Relaxed structures: In(101) on YF3(010) (β-YF3 structure)

The metal film is strained to fit the substrate, and the learned potential PET-MAD placed it. DFT then relaxed the substrate's upper half and the film's two nearest planes, with the rest of the film rigid.

The strained film alone (44 In atoms), relaxed in r2SCAN+rVV10:
44
Lattice="8.6937 0 0 0 12.7287 0 0 0 34.672" pbc="T T F"
In 7.911 0.245 21.236
In 2.412 1.326 21.244
In 8.649 3.65 21.239
In 3.081 4.818 21.243
In 3.954 8.307 21.239
In 7.15 9.508 21.24
In 4.771 11.789 21.244
In 5.507 2.551 21.254
In 6.328 6.009 21.253
In 0.788 7.197 21.255
In 1.62 10.66 21.278
In 5.982 0.656 23.825
In 0.441 1.793 23.824
In 3.577 2.955 23.838
In 6.77 4.118 23.837
In 1.202 5.274 23.813
In 4.389 6.394 23.802
In 7.553 7.606 23.831
In 2.048 8.732 23.825
In 5.194 9.883 23.814
In 8.356 11.077 23.816
In 2.837 12.204 23.85
In 4.027 1.067 26.33
In 7.188 2.225 26.33
In 1.656 3.382 26.33
In 4.817 4.539 26.33
In 7.978 5.696 26.33
In 2.446 6.853 26.33
In 5.607 8.01 26.33
In 0.075 9.168 26.33
In 3.236 10.325 26.33
In 6.398 11.482 26.33
In 0.865 12.639 26.33
In 7.587 0.146 29.029
In 2.055 1.303 29.029
In 5.216 2.46 29.029
In 8.377 3.618 29.029
In 2.845 4.775 29.029
In 6.006 5.932 29.029
In 0.474 7.089 29.029
In 3.635 8.246 29.029
In 6.797 9.403 29.029
In 1.264 10.56 29.029
In 4.426 11.718 29.029

The substrate's slab alone (96 F and 32 Y atoms), relaxed in r2SCAN+rVV10:
128
Lattice="8.6937 0 0 0 12.7287 0 0 0 34.672" pbc="T T F"
F 3.74 1.011 5.5
F 8.087 1.011 5.5
F 2.777 4.194 5.5
F 7.124 4.194 5.5
F 3.74 7.376 5.5
F 8.087 7.376 5.5
F 2.777 10.558 5.5
F 7.124 10.558 5.5
F 1.718 0.136 6.714
F 6.065 0.136 6.714
F 0.452 3.318 6.714
F 4.799 3.318 6.714
F 1.718 6.5 6.714
F 6.065 6.5 6.714
F 0.452 9.683 6.714
F 4.799 9.683 6.714
Y 2.52 2.38 6.757
Y 6.867 2.38 6.757
Y 3.997 5.563 6.757
Y 8.344 5.563 6.757
Y 2.52 8.745 6.757
Y 6.867 8.745 6.757
Y 3.997 11.927 6.757
Y 8.344 11.927 6.757
F 3.788 1.054 8.074
F 8.135 1.054 8.074
F 2.729 4.236 8.074
F 7.076 4.236 8.074
F 3.788 7.418 8.074
F 8.135 7.418 8.074
F 2.729 10.6 8.074
F 7.076 10.6 8.074
F 1.644 2.139 8.891
F 5.991 2.139 8.891
F 0.527 5.321 8.892
F 4.874 5.321 8.892
F 1.644 8.503 8.891
F 5.991 8.503 8.891
F 0.527 11.685 8.892
F 4.874 11.685 8.892
Y 0.281 0.831 10.19
Y 4.628 0.831 10.19
F 3.969 3.042 10.198
F 8.316 3.042 10.198
Y 1.89 4.013 10.191
Y 6.237 4.013 10.191
F 2.55 6.225 10.197
F 6.897 6.225 10.197
Y 0.281 7.196 10.19
Y 4.628 7.196 10.19
F 3.969 9.407 10.198
F 8.316 9.407 10.198
Y 1.89 10.378 10.191
Y 6.237 10.378 10.191
F 2.55 12.589 10.197
F 6.897 12.589 10.197
F 1.66 2.126 11.468
F 6.007 2.126 11.468
F 0.514 5.308 11.468
F 4.861 5.308 11.468
F 1.66 8.49 11.468
F 6.007 8.49 11.468
F 0.514 11.672 11.468
F 4.861 11.672 11.468
F 3.833 1.056 12.332
F 8.18 1.056 12.332
F 2.687 4.239 12.332
F 7.034 4.239 12.332
F 3.833 7.421 12.332
F 8.18 7.421 12.332
F 2.687 10.603 12.332
F 7.034 10.603 12.332
F 1.796 0.137 13.6
F 6.142 0.137 13.6
Y 2.455 2.349 13.607
Y 6.802 2.349 13.607
F 0.376 3.32 13.6
F 4.723 3.32 13.6
Y 4.064 5.531 13.607
Y 8.411 5.531 13.607
F 1.796 6.502 13.6
F 6.142 6.502 13.6
Y 2.455 8.713 13.607
Y 6.802 8.713 13.607
F 0.376 9.684 13.6
F 4.723 9.684 13.6
Y 4.064 11.895 13.607
Y 8.411 11.895 13.607
F 3.817 1.04 14.906
F 8.164 1.04 14.906
F 2.7 4.222 14.906
F 7.047 4.222 14.906
F 3.817 7.404 14.906
F 8.164 7.404 14.906
F 2.7 10.586 14.906
F 7.047 10.586 14.906
F 1.614 2.123 15.72
F 5.961 2.123 15.72
F 0.556 5.306 15.72
F 4.903 5.306 15.72
F 1.614 8.488 15.72
F 5.961 8.488 15.72
F 0.556 11.67 15.72
F 4.903 11.67 15.72
Y 0.347 0.795 17.037
Y 4.694 0.795 17.037
Y 1.823 3.978 17.036
Y 6.17 3.978 17.036
Y 0.347 7.16 17.037
Y 4.694 7.16 17.037
Y 1.823 10.342 17.036
Y 6.17 10.342 17.036
F 3.891 3.04 17.08
F 8.238 3.04 17.08
F 2.625 6.222 17.08
F 6.972 6.222 17.08
F 3.891 9.405 17.08
F 8.238 9.405 17.08
F 2.625 12.587 17.08
F 6.972 12.587 17.08
F 1.566 2.165 18.293
F 5.913 2.165 18.293
F 0.604 5.347 18.293
F 4.95 5.347 18.293
F 1.566 8.529 18.293
F 5.913 8.529 18.293
F 0.604 11.711 18.293
F 4.95 11.711 18.293

The strained film alone (44 In atoms), relaxed in r2SCAN+rVV10:
44
Lattice="8.6937 0 0 0 12.7287 0 0 0 34.672" pbc="T T F"
In 7.886 0.158 20.928
In 2.354 1.315 20.928
In 5.515 2.472 20.928
In 8.677 3.629 20.928
In 3.144 4.786 20.928
In 6.306 5.944 20.928
In 0.773 7.101 20.928
In 3.935 8.258 20.928
In 7.096 9.415 20.928
In 1.564 10.572 20.928
In 4.725 11.729 20.928
In 5.966 0.525 23.484
In 0.434 1.682 23.485
In 3.595 2.839 23.484
In 6.757 3.996 23.484
In 1.224 5.153 23.485
In 4.386 6.31 23.485
In 7.547 7.467 23.484
In 2.015 8.625 23.485
In 5.176 9.782 23.484
In 8.337 10.939 23.485
In 2.805 12.096 23.485
In 3.995 0.887 25.968
In 7.157 2.044 25.968
In 1.624 3.201 25.968
In 4.786 4.358 25.968
In 7.947 5.515 25.968
In 2.415 6.673 25.968
In 5.576 7.83 25.968
In 0.044 8.987 25.968
In 3.205 10.144 25.968
In 6.366 11.301 25.968
In 0.834 12.458 25.968
In 2.023 1.123 28.667
In 5.184 2.28 28.667
In 8.346 3.437 28.667
In 2.814 4.594 28.667
In 5.975 5.751 28.667
In 0.443 6.908 28.667
In 3.604 8.066 28.667
In 6.765 9.223 28.667
In 1.233 10.38 28.667
In 4.394 11.537 28.667
In 7.556 12.694 28.667
